Relaxed structures: Fm-3m Na2S(111) on F-43m GaP(111)B

3 cells of Na2S(111) on 4 of GaP(111)B, with [11-2] along [10-1]; the film is strained by −3.1% and −3.1% in the plane and +2.1% along its normal. The learned potential PET-MAD placed the film on the substrate, for up to three pairs of terminations. DFT then relaxed up to 6 Å on each side of the interface, with the rest of the substrate held and the rest of the film rigid, and the same atoms of each slab alone.

The strained slab of Fm-3m Na2S(111) alone (30 Na and 15 S atoms), relaxed in r2SCAN+rVV10:
45
Lattice="7.6854 0 0 -3.8427 6.6558 0 0 0 30.24" pbc="T T F"
Na 1.268 0.038 6.564
Na 5.111 2.255 6.565
Na 1.27 4.477 6.566
S 3.832 0.04 7.488
S -0.009 2.259 7.489
S 3.833 4.477 7.488
Na 6.394 0.037 8.505
Na 2.552 2.255 8.506
Na -1.291 4.474 8.505
Na 3.831 0.049 10.325
Na -0.012 2.267 10.331
Na 3.83 4.487 10.328
S 6.393 0.049 11.309
S 2.551 2.267 11.312
S -1.293 4.486 11.311
Na 1.27 0.048 12.278
Na 5.112 2.267 12.278
Na 1.27 4.485 12.278
Na 6.393 0.047 14.131
Na 2.55 2.266 14.131
Na -1.293 4.484 14.131
S 1.271 0.048 15.114
S 5.113 2.266 15.114
S 1.27 4.485 15.114
Na 3.831 0.048 16.095
Na -0.011 2.267 16.095
Na 3.831 4.485 16.095
Na 1.269 0.047 17.948
Na 5.112 2.266 17.948
Na 1.269 4.484 17.948
S 3.832 0.048 18.931
S -0.01 2.266 18.931
S 3.832 4.485 18.931
Na 6.392 0.046 19.909
Na 2.549 2.265 19.909
Na -1.294 4.484 19.909
Na 3.84 0.05 21.736
Na -0.003 2.269 21.736
Na 3.84 4.488 21.736
S 6.402 0.051 22.754
S 2.56 2.27 22.754
S -1.283 4.489 22.754
Na 1.276 0.049 23.676
Na 5.119 2.268 23.676
Na 1.276 4.486 23.676

The interface (32 Ga, 30 Na, 32 P and 15 S atoms), relaxed in r2SCAN+rVV10:
109
Lattice="7.6854 0 0 -3.8427 6.6558 0 0 0 60.48" pbc="T T F"
P 3.844 4.443 7.936
Ga 3.846 2.469 9.451
Ga -2.137 5.426 9.457
Ga 2.137 5.429 9.456
P 3.84 0.002 9.922
Ga 0.003 2.227 10.251
P 1.94 3.34 10.545
P 5.75 3.339 10.548
P 3.843 6.647 10.545
Ga 3.841 0.005 12.47
Ga -0.001 0.017 12.881
Ga -1.903 3.321 12.883
Ga 1.908 3.322 12.882
P 1.972 1.081 13.541
P 5.71 1.078 13.541
P 0.001 4.501 13.54
P 3.844 4.438 13.586
Ga 1.921 1.109 15.906
Ga 5.764 1.109 15.906
Ga 0 4.437 15.906
Ga 3.843 4.437 15.906
P 0 2.219 16.691
P 3.843 2.219 16.691
P -1.921 5.546 16.691
P 1.921 5.546 16.691
Ga 0 2.219 19.044
Ga 3.843 2.219 19.044
Ga -1.921 5.546 19.044
Ga 1.921 5.546 19.044
P 0 0 19.828
P 3.843 0 19.828
P -1.921 3.328 19.828
P 1.921 3.328 19.828
Ga 0 0 22.181
Ga 3.843 0 22.181
Ga -1.921 3.328 22.181
Ga 1.921 3.328 22.181
P 1.921 1.109 22.966
P 5.764 1.109 22.966
P 0 4.437 22.966
P 3.843 4.437 22.966
Ga 1.921 1.109 25.319
Ga 5.764 1.109 25.319
Ga 0 4.437 25.319
Ga 3.843 4.437 25.319
P 0 2.219 26.103
P 3.843 2.219 26.103
P -1.921 5.546 26.103
P 1.921 5.546 26.103
Ga -0.003 2.197 28.459
Ga 3.839 2.216 28.467
Ga -1.943 5.547 28.459
Ga 1.928 5.55 28.459
P -0.011 6.628 29.249
P 3.835 6.65 29.22
P -1.903 3.331 29.257
P 1.896 3.335 29.255
Ga 3.832 0.441 31.547
Ga 2.297 3.085 31.557
Ga 5.358 3.088 31.555
Ga 3.829 6.644 31.559
P 3.826 4.493 32.55
P 1.851 1.053 32.554
P 5.808 1.06 32.559
Na 1.058 2.066 35.279
Na 4.836 4.298 35.304
Na 1.041 6.598 35.261
S -0.253 4.328 36.287
S 3.589 2.098 36.428
S 3.589 6.535 36.396
Na 6.162 2.109 37.338
Na 2.287 4.32 37.336
Na -1.529 6.521 37.338
Na 3.579 2.093 39.211
Na -0.263 4.313 39.178
Na 3.579 6.529 39.203
S 6.146 2.097 40.202
S 2.291 4.312 40.202
S -1.543 6.523 40.203
Na 1.016 2.092 41.184
Na 4.859 4.311 41.184
Na 1.016 6.529 41.184
Na 6.14 2.091 43.036
Na 2.297 4.31 43.036
Na -1.546 6.528 43.036
S 1.018 2.092 44.019
S 4.86 4.311 44.019
S 1.018 6.529 44.019
Na 3.578 2.092 45.001
Na -0.264 4.311 45.001
Na 3.578 6.529 45.001
Na 1.016 2.091 46.853
Na 4.859 4.31 46.853
Na 1.016 6.528 46.853
S 3.579 2.092 47.836
S -0.263 4.311 47.836
S 3.579 6.529 47.836
Na 6.138 2.091 48.814
Na 2.296 4.309 48.814
Na -1.547 6.528 48.814
Na 3.587 2.095 50.642
Na -0.256 4.313 50.642
Na 3.587 6.532 50.642
S 6.149 2.096 51.659
S 2.307 4.314 51.659
S -1.536 6.533 51.659
Na 1.023 2.093 52.581
Na 4.866 4.312 52.581
Na 1.023 6.53 52.581
